Relaxed surfaces of MgV7Ti4O16 (R-3m)

Miller indices refer to the conventional cell with roughly a = 6.0 Å, c = 29.5 Å. A slab's termination, or an adsorbate's site, needn't be the most stable one. Unless it was free, the lattice is the bulk crystal's, which may come from another functional.

A (10-11) slab (2 Mg, 32 O, 8 Ti and 14 V atoms, net moment 2 μB), relaxed in r2SCAN+U with the first 23 atoms held:
56
Lattice="5.9766 0 0 -2.9266 10.0361 0 0 0 24.3303" pbc="T T F"
O -1.455 7.678 10.538
O 1.524 7.727 10.535
O -0.022 2.669 10.583
O 3.007 2.666 10.557
Ti 2.987 0.843 10.875
V 1.497 4.022 11.174
V 4.487 4.062 11.229
V 3.056 9.058 11.177
Ti 0.04 7.23 11.516
O 1.463 0.417 11.834
O 2.969 5.417 11.83
O 4.495 0.392 11.854
O 0.024 5.41 11.854
Mg -0.024 1.76 12.476
O 1.433 3.127 13.099
O 4.465 3.103 13.119
O 0.032 8.138 13.123
O 2.978 8.145 13.099
Ti 2.961 6.326 13.437
V -1.485 9.493 13.723
V -0.054 4.498 13.775
V 1.504 9.534 13.779
Ti 2.941 2.676 14.078
Mg 2.917 0.895 7.665
O 4.402 2.123 8.009
O 1.471 2.159 8.024
O 0.003 7.257 8.003
O 3.008 7.412 8.067
Ti -0.001 5.518 8.46
V -1.487 8.515 8.621
V 1.508 8.509 8.572
V 2.954 3.518 8.661
Ti -0.05 1.748 8.947
O 2.997 9.939 9.232
O 4.416 4.89 9.266
O 1.575 4.953 9.271
O 0.022 9.879 9.336
V 3.022 6.355 9.872
O -0.029 0.851 14.339
O 2.921 0.813 14.427
O -1.481 5.928 14.386
O 1.44 5.879 14.39
V 0.015 7.241 15.13
O 2.984 3.643 15.567
O -1.309 8.676 15.7
O 1.368 8.65 15.713
O -0.011 3.588 15.751
Ti -0.023 1.726 15.996
V 4.429 4.981 16.243
V 2.963 0.192 16.326
V 1.542 4.971 16.27
Ti 3.024 8.06 16.463
O -0.038 6.204 16.668
O 1.446 1.147 16.87
O 4.485 1.137 16.866
O 3.005 6.318 16.884

A (10-14) slab (6 Mg, 96 O, 24 Ti and 42 V atoms), relaxed in r2SCAN+U:
168
Lattice="12.0093 0 0 -5.9194 12.0396 0 0 0 27.5006" pbc="T T F"
O 2.98 0.006 7.399
O 8.985 0.006 7.399
O -0.016 2.612 7.361
O 2.99 2.645 7.367
O 5.988 2.612 7.361
O 8.995 2.645 7.367
O -0.019 0.064 7.512
O 5.986 0.064 7.512
V 1.415 1.337 7.488
V 4.553 1.342 7.492
V 7.42 1.337 7.488
V 10.558 1.342 7.492
Ti 2.998 4.075 8.536
Ti 9.002 4.075 8.536
Ti -2.941 10.586 8.54
Ti 3.064 10.586 8.54
O 4.493 1.243 9.524
O 10.498 1.243 9.523
O 1.457 1.251 9.518
O 7.462 1.251 9.518
V -0.037 2.768 9.471
V 5.968 2.768 9.471
O -1.441 4.337 9.494
O 1.44 4.263 9.513
O 4.564 4.337 9.494
O 7.444 4.263 9.513
V 0.041 5.861 9.534
V 6.046 5.861 9.534
O -1.449 7.289 9.483
O 1.546 7.282 9.49
O 4.556 7.289 9.483
O 7.551 7.282 9.49
O -4.514 10.271 9.475
O -1.376 10.289 9.488
O 1.491 10.271 9.475
O 4.629 10.289 9.488
Mg 0.065 11.755 9.499
Mg 6.07 11.755 9.499
V 0.054 8.718 9.594
V 6.059 8.718 9.594
Ti -2.952 7.257 10.509
Ti 3.052 7.257 10.509
Ti 2.974 1.278 10.593
Ti 8.979 1.278 10.593
O 0.01 2.718 11.614
O 6.015 2.718 11.614
V -1.464 4.248 11.631
V 4.54 4.248 11.631
V 1.471 4.279 11.638
V 7.476 4.279 11.638
O 3.017 5.727 11.589
O 9.021 5.727 11.589
O -0.005 5.772 11.61
O 6 5.772 11.61
O -2.932 8.747 11.627
O 3.073 8.747 11.627
V -4.415 10.242 11.608
V 1.59 10.242 11.608
V -1.479 10.28 11.609
V 4.526 10.28 11.609
O 0.067 11.748 11.597
O 6.072 11.748 11.597
O -2.96 11.808 11.646
O 3.045 11.808 11.646
O 2.996 2.781 11.66
O 9 2.781 11.66
O 0.04 8.798 11.663
O 6.044 8.798 11.663
Ti -0.002 1.206 12.685
Ti 6.003 1.206 12.685
Ti 0.012 7.264 12.7
Ti 6.017 7.264 12.7
O 1.514 1.233 13.748
O 4.482 1.231 13.74
O 7.519 1.233 13.748
O 10.487 1.23 13.74
V 2.992 5.72 13.707
V 8.996 5.72 13.707
O -1.445 10.23 13.739
O 4.559 10.23 13.739
O -4.44 10.266 13.735
O 1.565 10.266 13.735
Mg 2.997 2.717 13.75
Mg 9.001 2.717 13.75
O -1.526 4.202 13.753
O 1.511 4.204 13.76
O 4.479 4.202 13.753
O 7.515 4.204 13.76
O -1.491 7.208 13.766
O 1.519 7.244 13.761
O 4.514 7.208 13.766
O 7.524 7.244 13.761
V -2.965 8.737 13.75
V 3.039 8.737 13.75
V -2.918 11.754 13.793
V 3.087 11.754 13.793
Ti -0.01 4.228 14.815
Ti 5.995 4.228 14.815
Ti 0.061 10.21 14.8
Ti 6.066 10.21 14.8
O 2.997 2.654 15.84
O 9.002 2.654 15.84
O 0.034 8.676 15.837
O 6.039 8.676 15.837
V 1.453 1.186 15.87
V 4.522 1.155 15.862
V 7.457 1.186 15.87
V 10.527 1.155 15.862
O -0.022 2.717 15.886
O 5.983 2.717 15.886
O 0.007 5.726 15.904
O 3.033 5.666 15.854
O 6.011 5.726 15.904
O 9.038 5.666 15.854
V -1.516 7.232 15.893
V 1.553 7.194 15.892
V 4.488 7.232 15.893
V 7.557 7.194 15.892
O -2.999 8.727 15.873
O 3.006 8.727 15.873
O -2.943 11.747 15.911
O 0.078 11.702 15.891
O 3.062 11.747 15.911
O 6.083 11.702 15.891
Ti 3.019 4.157 16.908
Ti 9.023 4.157 16.908
Ti -2.979 10.217 16.992
Ti 3.026 10.217 16.992
V 0.02 8.756 17.907
V 6.024 8.756 17.907
O 1.429 1.097 18.006
O 7.434 1.097 18.006
O 4.553 1.171 17.988
O 10.558 1.171 17.988
V 0.025 2.667 18.03
V 6.03 2.667 18.03
O -1.469 4.183 17.983
O 1.5 4.191 17.977
O 4.536 4.183 17.983
O 7.505 4.191 17.977
Mg 0.009 5.719 18.001
Mg 6.013 5.719 18.001
O -1.417 7.203 18.026
O 1.449 7.185 18.013
O 4.587 7.203 18.026
O 7.454 7.185 18.013
O -4.482 10.185 18.018
O -1.473 10.192 18.011
O 1.523 10.185 18.018
O 4.532 10.192 18.011
V 0.032 11.613 17.966
V 6.037 11.613 17.966
Ti 2.995 1.359 18.965
Ti 9 1.359 18.965
Ti -2.99 6.888 18.961
Ti 3.014 6.888 18.961
V -1.427 4.097 20.012
V 1.44 4.093 20.009
V 4.578 4.097 20.012
V 7.444 4.093 20.009
O 0.007 5.37 19.988
O 6.012 5.37 19.988
O 0.005 2.823 20.139
O 3.003 2.789 20.134
O 6.01 2.823 20.139
O 9.007 2.789 20.134
O 3.013 5.429 20.102
O 9.018 5.429 20.102

A (10-11) slab (2 Mg, 32 O, 8 Ti and 14 V atoms, net moment 2 μB), relaxed in r2SCAN+U with the first 23 atoms held:
56
Lattice="5.9766 0 0 -2.9266 10.0361 0 0 0 24.3305" pbc="T T F"
Ti -0.015 5.446 10.252
V 1.515 8.613 10.538
V 2.946 3.618 10.59
V -1.472 8.654 10.593
Ti -0.035 1.797 10.893
O 4.477 4.949 11.232
O 1.48 4.997 11.23
O 0.047 10.007 11.184
O 2.994 10.01 11.211
V 3.001 6.338 11.854
O -0.022 2.669 12.525
O 3.007 2.666 12.498
O -1.455 7.678 12.479
O 1.524 7.727 12.476
Ti 2.987 0.843 12.816
V 1.497 4.022 13.115
V 3.056 9.058 13.118
V 4.487 4.062 13.17
Ti 0.04 7.23 13.457
O 1.463 0.417 13.775
O 4.495 0.392 13.795
O 0.024 5.41 13.795
O 2.969 5.417 13.771
O -1.479 7 7.427
O -0.024 1.867 7.514
O 1.54 6.935 7.459
O 3.07 2.065 7.575
Ti -0.001 0.071 7.906
V 0.048 7.944 7.994
V 4.508 3.073 8.07
V 1.49 3.198 8.14
Ti 3.042 6.394 8.297
O 3.075 4.522 8.597
O -1.301 9.49 8.623
O 1.416 9.484 8.601
O -0.067 4.438 8.762
Mg 2.971 0.872 9.225
O 4.424 2.257 9.923
O -0.001 7.298 9.888
O 3.037 7.253 9.948
O 1.499 2.217 9.967
Mg -0.031 1.78 14.487
O 0.026 8.259 14.998
O 1.363 3.188 15.059
O 4.543 3.17 15.078
O 2.991 8.181 15.065
Ti 2.959 6.353 15.395
V -0.044 4.607 15.705
V -1.484 9.6 15.697
V 1.514 9.595 15.746
Ti 2.946 2.572 15.831
O -0.05 0.663 16.19
O 2.946 0.834 16.299
O 1.443 5.959 16.32
O -1.532 5.917 16.387
V -0.074 7.216 16.69

A (10-17) slab (4 Mg, 64 O, 16 Ti and 28 V atoms, net moment 2 μB), relaxed in r2SCAN+U with the first 38 atoms held:
112
Lattice="5.9766 0 0 2.9509 15.6287 0 0 0 27.93" pbc="T T F"
Mg 0 0 11.909
O 2.953 6.374 12.336
O 5.983 6.363 12.313
O 4.408 14.189 12.336
O 7.44 14.194 12.305
Ti 3.011 1.743 12.516
V 1.479 4.88 12.734
V 4.466 4.947 12.749
V 2.921 12.71 12.724
Ti 5.991 8.104 12.93
O 7.431 11.25 13.147
O 4.452 11.284 13.113
O 2.998 3.472 13.175
O 5.945 3.452 13.157
V 2.976 9.828 13.555
O 5.979 0.555 13.934
O 3.032 0.575 13.952
O 4.497 8.406 13.963
O 7.476 8.371 13.996
Ti 5.937 11.552 14.179
V 3.031 6.946 14.385
V 7.462 14.709 14.361
V 4.472 14.776 14.376
Ti 5.966 2.284 14.593
O 1.543 5.467 14.773
O 4.488 5.462 14.804
O 2.999 13.282 14.773
O 5.945 13.292 14.796
Mg 3 4.027 15.201
O 1.513 2.592 15.597
O 4.458 2.587 15.628
O 3.007 10.39 15.605
O 5.953 10.401 15.628
Ti 6.012 5.77 15.808
V 2.97 1.108 16.016
V 4.479 8.907 16.025
V 7.467 8.974 16.04
Ti 3.015 12.13 16.222
O 3.033 7.924 7.425
O 6 7.81 7.491
V 4.546 6.766 7.821
V 1.563 6.495 7.857
V 6.041 14.453 7.953
Ti 4.91 3.582 8.051
O 3.231 5.119 8.111
O 5.896 5.237 8.14
Ti 2.942 9.608 8.191
O 7.426 12.999 8.242
O 4.543 13.077 8.252
Mg 5.954 11.668 8.702
O 5.941 2.261 8.999
O 3.138 2.434 8.998
O 4.537 10.187 8.965
O 7.339 10.161 9.021
Ti 2.987 13.371 9.175
V 4.467 0.861 9.396
V 1.569 1.013 9.436
V 5.929 8.637 9.404
Ti 2.947 4.123 9.684
O 1.478 7.178 9.837
O 4.432 7.167 9.826
O 3.007 15.13 9.837
O 5.924 15.091 9.897
V 5.936 5.761 10.255
O 2.994 12.2 10.64
O 1.419 4.36 10.714
O 5.945 12.155 10.693
O 4.435 4.347 10.775
Ti 2.95 7.521 10.892
V 5.97 2.889 11.084
V 4.468 10.687 11.056
V 7.465 10.753 11.074
Ti 5.917 13.889 11.318
O 1.491 1.435 11.493
O 4.499 1.403 11.458
O 5.983 9.248 11.475
O 2.953 9.262 11.497
O 5.997 7.499 16.408
O 4.448 15.289 16.427
O 7.44 15.333 16.387
O 2.978 7.453 16.481
V 5.968 13.893 16.854
O 6.072 4.526 17.203
O 2.982 4.551 17.213
O 4.513 12.42 17.252
O 7.484 12.477 17.253
Ti 2.947 15.569 17.464
V 1.543 3.113 17.691
V 4.518 3.175 17.681
V 6.039 10.976 17.708
Ti 2.996 6.272 17.937
O 2.972 1.765 18.008
O 6.013 1.72 18.069
O 4.623 9.429 18.114
O 7.425 9.415 18.14
Mg 6.008 7.923 18.416
O 1.431 6.511 18.844
O 4.598 6.5 18.836
O 2.9 14.376 18.794
Ti 3.036 10.022 18.902
O 6.058 14.466 18.953
V 5.96 5.018 19.174
V 7.47 12.932 19.247
V 4.471 13.098 19.232
O 1.336 3.67 19.464
Ti 3.039 0.652 19.575
O 2.959 11.705 19.646
O 6.04 11.847 19.605
O 4.791 3.668 19.661
V 6.005 2.131 20.06
O 1.547 1.013 20.453
O 4.52 1.024 20.478

A (0001) slab (4 Mg, 64 O, 16 Ti and 28 V atoms), relaxed in r2SCAN+U:
112
Lattice="5.9766 0 0 0.0243 10.4025 0 0 0 34.4829" pbc="T T F"
Mg 2.968 5.185 7.366
Ti 5.967 3.466 8.161
Ti 2.993 8.667 8.199
O 1.565 4.38 8.533
O 4.376 4.38 8.547
O 2.985 6.819 8.495
O 0.031 1.748 8.708
O 4.506 9.511 8.707
O 1.475 9.572 8.738
O 2.956 1.766 8.934
O 5.986 7.004 8.905
V 1.496 0.893 9.719
V 5.984 8.664 9.731
V 4.501 0.847 9.832
V 2.98 3.5 9.844
V 1.513 6.061 9.835
V 4.465 6.066 9.813
O 0.104 10.384 11.021
O 2.956 0.041 11.072
O 1.519 2.579 11.064
O 4.488 2.628 11.077
O 3.02 5.196 11.086
O 5.97 5.221 11.087
O 1.519 7.82 11.055
O 4.541 7.809 11.061
Ti 0.016 3.482 11.687
Ti 3.02 8.695 11.662
V 3.017 1.749 12.303
V 0.051 6.952 12.304
Ti 0.069 0.018 12.888
Ti 3.063 5.222 12.933
O 4.554 0.902 13.505
O 0.03 3.507 13.538
O 3.053 3.48 13.543
O 1.566 6.112 13.527
O 0.079 8.693 13.528
O 3.031 8.712 13.515
O 1.539 0.9 13.565
O 4.551 6.109 13.57
V 3.082 0.045 14.755
V 4.532 2.598 14.791
V 1.537 2.661 14.766
V 0.102 5.246 14.768
V 1.557 7.811 14.788
V 4.538 7.871 14.757
O 0.07 1.791 16.028
O 3.02 1.761 16.024
O 4.59 4.344 16.002
O 1.561 4.363 16.031
O 0.043 6.971 16.02
O 3.072 6.993 16.024
O 1.62 9.553 15.997
O 4.561 9.568 16.023
Ti 0.085 0.036 16.608
Ti 3.084 5.237 16.612
Mg 0.072 3.502 17.245
Mg 3.076 8.706 17.238
Ti 3.039 1.77 17.875
Ti 0.064 6.972 17.871
O 0.104 0.045 18.459
O 3.054 0.014 18.455
O 4.563 2.641 18.46
O 1.528 2.656 18.486
O 0.076 5.215 18.459
O 3.105 5.237 18.463
O 1.587 7.846 18.452
O 4.535 7.864 18.481
V 0.042 1.761 19.728
V 4.587 4.338 19.726
V 1.591 4.398 19.695
V 3.047 6.963 19.715
V 1.611 9.548 19.717
V 4.593 9.61 19.692
O 1.585 0.905 20.918
O 4.574 6.099 20.913
O 0.095 8.728 20.94
O 3.118 8.701 20.945
O 4.547 0.904 20.978
O 0.117 3.497 20.968
O 3.069 3.515 20.955
O 1.582 6.096 20.956
Ti 3.055 1.788 21.595
Ti 0.085 6.987 21.55
V 0.107 0.057 22.18
V 3.097 5.256 22.179
Ti 0.129 3.514 22.821
Ti 3.132 8.727 22.796
O 0.168 1.765 23.411
O 1.629 4.388 23.428
O 4.584 4.4 23.422
O 0.128 7.012 23.397
O 3.154 6.987 23.396
O 1.629 9.629 23.419
O 4.637 9.581 23.406
O 3.044 1.824 23.462
V 1.635 6.147 24.648
V 0.168 8.708 24.639
V 4.599 0.959 24.651
V 4.66 6.142 24.67
V 1.628 0.913 24.764
V 3.141 3.544 24.752
O 0.168 0.04 25.549
O 3.138 5.204 25.578
O 1.673 2.636 25.745
O 3.092 0.058 25.775
O 4.619 2.697 25.776
O 4.749 7.829 25.936
O 0.163 5.39 25.988
O 1.583 7.828 25.95
Ti 0.156 3.541 26.283
Ti 3.158 8.742 26.322
Mg 0.18 7.023 27.117

A (01-15) slab (4 Mg, 64 O, 16 Ti and 28 V atoms, net moment 2 μB), relaxed in r2SCAN+U with the first 51 atoms held:
112
Lattice="5.9766 0 0 -2.9023 13.1763 0 0 0 30.5479" pbc="T T F"
Mg 0.05 2.868 11.736
Ti 0.059 8.425 11.988
O 0.047 0.824 12.217
O 2.994 0.805 12.237
O -1.425 7.349 12.217
O 1.554 7.382 12.253
V 1.571 5.302 12.678
V 4.56 5.285 12.744
V 0.153 11.899 12.694
O 1.507 3.242 13.191
O 4.539 3.211 13.185
O 0.075 9.83 13.191
O 3.106 9.808 13.201
Ti 3.015 2.197 13.455
V 3.075 7.738 13.688
Ti 0.06 0.102 13.921
O 0.097 5.645 14.186
O 3.043 5.668 14.176
O -1.334 12.233 14.186
O 1.611 12.264 14.192
V 1.589 10.191 14.632
V 0.019 3.577 14.683
V -1.398 10.174 14.698
O 0.081 1.495 15.14
O -1.381 8.094 15.124
O 3.028 1.476 15.159
O 1.598 8.126 15.16
Ti 0.114 7.051 15.389
Mg 0.123 12.608 15.641
Ti 3.035 4.989 15.892
O 1.551 3.913 16.121
O 3.068 10.545 16.141
O 0.121 10.564 16.122
O 4.53 3.946 16.157
V 1.56 1.849 16.649
V 4.547 1.866 16.583
V 3.13 8.463 16.598
O 0.106 6.371 17.105
O 3.052 6.394 17.096
O -1.364 12.952 17.089
O 1.581 12.983 17.095
Ti 3.089 11.938 17.36
V 0.074 4.302 17.593
Ti 0.134 9.842 17.826
O 0.043 2.232 18.081
O 3.074 2.209 18.09
O -1.39 8.828 18.096
O 1.642 8.797 18.09
V -1.411 6.755 18.537
V 2.996 0.141 18.587
V 1.578 6.737 18.603
O 3.217 8.149 7.616
Mg 3.138 6.191 8.102
Ti 3.051 11.818 8.305
O 3.075 4.262 8.423
O 0.04 4.375 8.408
O -1.432 10.739 8.378
O 1.585 10.768 8.36
V 0.058 2.436 8.82
V -1.479 8.818 8.809
V 1.688 8.756 8.822
O -0.043 0.276 9.285
O 1.604 6.695 9.281
O -1.392 6.771 9.362
Ti 0.091 5.65 9.591
O 0.199 13.108 9.556
V 0.091 11.146 9.707
Ti 3.055 3.541 10
O 1.501 2.513 10.249
O 0.062 9.094 10.235
O 4.585 2.451 10.26
O 3.124 9.07 10.327
V 4.472 0.435 10.701
V 1.508 0.457 10.727
V 3.032 7.017 10.818
O 3.084 4.942 11.242
O 1.618 11.55 11.217
O 0.058 4.883 11.294
O -1.365 11.549 11.261
Ti 3.118 10.518 11.499
O 1.571 4.668 19.038
O 0.145 11.239 19.042
O 4.579 4.677 19.081
O 3.117 11.226 19.054
Ti 3.076 3.632 19.254
Mg 3.1 9.185 19.532
Ti 0.045 1.531 19.786
O 4.512 0.505 20.046
O 0.07 7.041 20.038
O 3.091 7.144 20.024
O 1.563 0.544 20.075
V -1.368 11.642 20.538
V 0.133 5.018 20.587
V 1.651 11.617 20.564
O 3.079 2.832 20.949
O 0.106 2.962 20.994
Ti 0.085 8.614 21.025
O -1.48 9.602 21.033
O 1.659 9.582 20.998
V 3.059 0.792 21.633
Ti 3.078 6.406 21.765
O 0.128 12.143 21.811
O 1.656 5.272 21.97
O 4.581 5.308 22.037
O 3.126 11.824 22.075
V 4.5 3.415 22.266
V 1.651 3.265 22.359
V 3.056 9.679 22.475
O 4.529 1.407 22.834
O 1.564 1.295 22.925
O 3.033 7.762 22.897
Ti 0.033 0.289 22.954

A (11-23) slab (4 Mg, 64 O, 16 Ti and 28 V atoms, net moment 4 μB), relaxed in r2SCAN+U with the first 38 atoms held:
112
Lattice="10.4025 0 0 -1.7046 10.3142 0 0 0 26.2199" pbc="T T F"
V 3.437 4.925 11.346
V 2.64 10.06 11.319
V 7.78 10.089 11.309
O 1.718 3.697 11.641
O 0.879 8.904 11.647
O 6.892 3.707 11.68
O 6.086 8.855 11.652
Ti 8.648 3.152 11.863
Mg 5.18 2.54 12.024
Ti 1.713 1.928 12.185
O 3.469 1.373 12.367
O 8.643 1.383 12.407
O 2.57 6.54 12.396
O 7.777 6.491 12.401
V 6.924 0.155 12.701
V 0.876 5.306 12.739
V 6.017 5.335 12.729
O 4.316 4.126 13.104
O 9.533 4.165 13.138
O 3.48 9.316 13.119
O 8.659 9.294 13.082
Ti -0.006 8.695 13.254
V 6.925 8.121 13.457
Ti 3.454 7.547 13.659
O 0.836 1.801 13.809
O 6.022 1.762 13.775
O -0.032 6.925 13.794
O 5.192 6.948 13.832
V 4.276 0.621 14.175
V 9.538 0.592 14.185
V 8.631 5.772 14.212
O 6.912 4.544 14.507
O 1.684 4.554 14.546
O 0.878 9.702 14.518
O 6.074 9.751 14.513
Ti 3.44 3.999 14.729
Mg -0.028 3.387 14.89
Ti 6.907 2.775 15.051
O 3.436 7.674 7.392
O 8.507 7.697 7.417
Ti -0.172 7.075 7.749
V 6.773 6.611 7.821
O 5.28 5.309 8.027
Ti 3.569 5.982 8.037
O 5.928 0.167 8.148
O -0.17 5.292 8.095
O 0.625 0.046 8.223
V 2.882 9.177 8.379
V 7.95 9.222 8.524
V 8.632 4.124 8.651
O 1.057 8.136 8.72
O 7.056 2.837 8.807
O 1.649 2.824 8.851
O 6.211 8.157 8.914
Ti 3.312 2.211 9.2
Ti 6.927 1.102 9.313
Mg 0.116 1.634 9.27
O 3.491 0.34 9.438
O 8.714 0.503 9.442
O 7.719 5.728 9.453
O 2.549 5.629 9.568
V 6.072 4.42 9.796
V 0.81 4.484 9.798
V 0.025 9.589 9.82
O 9.544 3.218 10.208
O 3.457 8.47 10.182
O 4.352 3.32 10.291
O 8.676 8.463 10.28
Ti 5.212 7.841 10.399
V 1.727 7.29 10.568
Ti 8.649 6.679 10.787
O 5.192 6.067 10.919
O 0.84 0.857 10.969
O 6.048 0.962 10.96
O -0.021 6.097 10.968
O 8.652 2.206 15.237
O 3.495 2.232 15.275
O 2.571 7.382 15.286
O 7.759 7.385 15.253
V 1.731 1.01 15.566
V 0.823 6.186 15.594
V 6.09 6.159 15.609
O 9.535 4.955 15.947
O 4.288 5.102 15.942
O 3.421 10.146 15.957
O 8.67 10.218 15.991
Ti 5.16 9.546 16.108
V 1.699 9.004 16.42
Ti 8.653 8.427 16.535
O 0.754 2.548 16.636
O 5.986 2.7 16.693
O 0.01 7.81 16.699
O 5.161 7.787 16.658
V 9.422 1.434 17.013
V 4.26 1.447 17.055
O 2.72 0.262 17.209
V 3.454 6.665 17.188
O 7.709 0.227 17.375
O 1.773 5.443 17.388
O 6.877 5.33 17.468
Ti 8.673 4.764 17.611
Ti 1.849 3.6 17.738
Mg 5.042 4.314 17.673
O 2.361 8.05 17.9
O 3.541 3.055 18.078
O 7.845 8.239 18.058
V 7.034 1.843 18.158
O 8.587 2.985 18.167
V 6.208 7.077 18.263
V 0.698 6.869 18.367
O 4.487 5.975 18.554
O -0.829 5.656 18.801

A (10-11) slab (4 Mg, 64 O, 16 Ti and 28 V atoms), relaxed in r2SCAN+U:
112
Lattice="10.4541 0 0 3.3463 11.4752 0 0 0 24.9526" pbc="T T F"
Mg 3.371 8.407 7.73
O 8.777 3.733 8.021
O 3.512 3.825 8.022
O 4.162 6.675 7.978
O 4.987 9.408 7.979
O 10.285 9.434 8.041
O 2.56 0.725 8.056
O 7.887 0.757 8.25
O 9.672 6.436 8.17
Ti 7.046 4.183 8.449
Ti 8.611 9.975 8.449
V 4.067 1.966 8.57
V 11.114 7.645 8.632
V 9.539 1.914 8.685
V 10.323 4.737 8.704
V 5.88 7.654 8.65
V 11.919 10.484 8.65
Ti 3.394 5.293 8.925
Ti 5.032 10.989 8.935
O 10.343 0.06 9.242
O 5.159 0.193 9.246
O 6.012 2.817 9.222
O 6.83 5.849 9.231
O 12.01 5.783 9.233
O 7.646 8.608 9.258
O 11.167 3.023 9.376
O 12.815 8.691 9.417
V 6.882 1.106 9.831
V 8.586 6.836 9.877
O 3.402 2.111 10.54
O 9.463 5.005 10.535
O 8.613 2.09 10.554
O 4.25 4.991 10.592
O 5.034 7.834 10.557
O 10.35 7.854 10.569
O 5.9 10.735 10.6
O 11.103 10.763 10.557
Ti 1.645 2.655 10.88
Ti 3.308 8.376 10.97
V 5.132 3.145 11.112
V 4.303 0.297 11.179
V 9.516 0.269 11.199
V 5.986 6.026 11.203
V 11.186 6.011 11.207
V 6.762 8.901 11.157
Ti 8.612 3.675 11.517
Ti 10.26 9.425 11.534
O 6.087 1.347 11.771
O 6.869 4.19 11.825
O 7.721 7.099 11.825
O 8.523 9.931 11.824
O 0.785 1.324 11.852
O 1.664 4.227 11.86
O 2.439 7.054 11.918
O 3.329 9.967 11.882
Mg 3.369 5.269 12.475
Mg 5.043 11.006 12.475
O 4.3 3.483 13.033
O 3.41 0.569 13.069
O 8.67 0.606 13.127
O 9.472 3.439 13.126
O 5.074 6.311 13.09
O 10.324 6.348 13.125
O 5.954 9.213 13.099
O 11.106 9.191 13.18
Ti 6.933 1.113 13.417
Ti 8.581 6.862 13.434
V 6.006 4.527 13.743
V 11.207 4.512 13.747
V 10.431 1.635 13.794
V 12.061 7.393 13.839
V 12.89 10.24 13.772
V 7.677 10.268 13.752
Ti 3.431 2.161 13.98
Ti 5.094 7.883 14.071
O 1.705 2.703 14.393
O 6.843 2.684 14.382
O 2.489 5.547 14.359
O 7.729 5.532 14.415
O 3.337 8.426 14.411
O 8.58 8.448 14.396
O 9.436 11.25 14.394
O 4.185 11.277 14.351
V 8.606 3.702 15.074
V 10.311 9.431 15.12
O 4.378 1.846 15.534
O 6.026 7.514 15.574
O 9.546 1.929 15.692
O 10.362 4.689 15.719
O 5.183 4.754 15.717
O 11.18 7.72 15.729
O 12.034 10.344 15.706
O 6.85 10.478 15.708
Ti 3.345 5.244 16.026
Ti 5.053 11.024 16.016
V 6.87 5.8 16.246
V 5.274 0.053 16.301
V 0.858 2.883 16.299
V 6.078 2.892 16.319
V 7.654 8.624 16.266
V 2.672 8.571 16.381
Ti 8.582 0.562 16.502
Ti 10.147 6.354 16.502
O 9.306 9.781 16.702
O 7.521 4.101 16.78
O 6.908 1.103 16.909
O 3.227 6.712 16.929
O 8.416 6.804 16.93
O 4.179 9.812 16.895
O 1.752 1.129 16.971
O 2.577 3.862 16.972
Mg 3.368 2.131 17.221
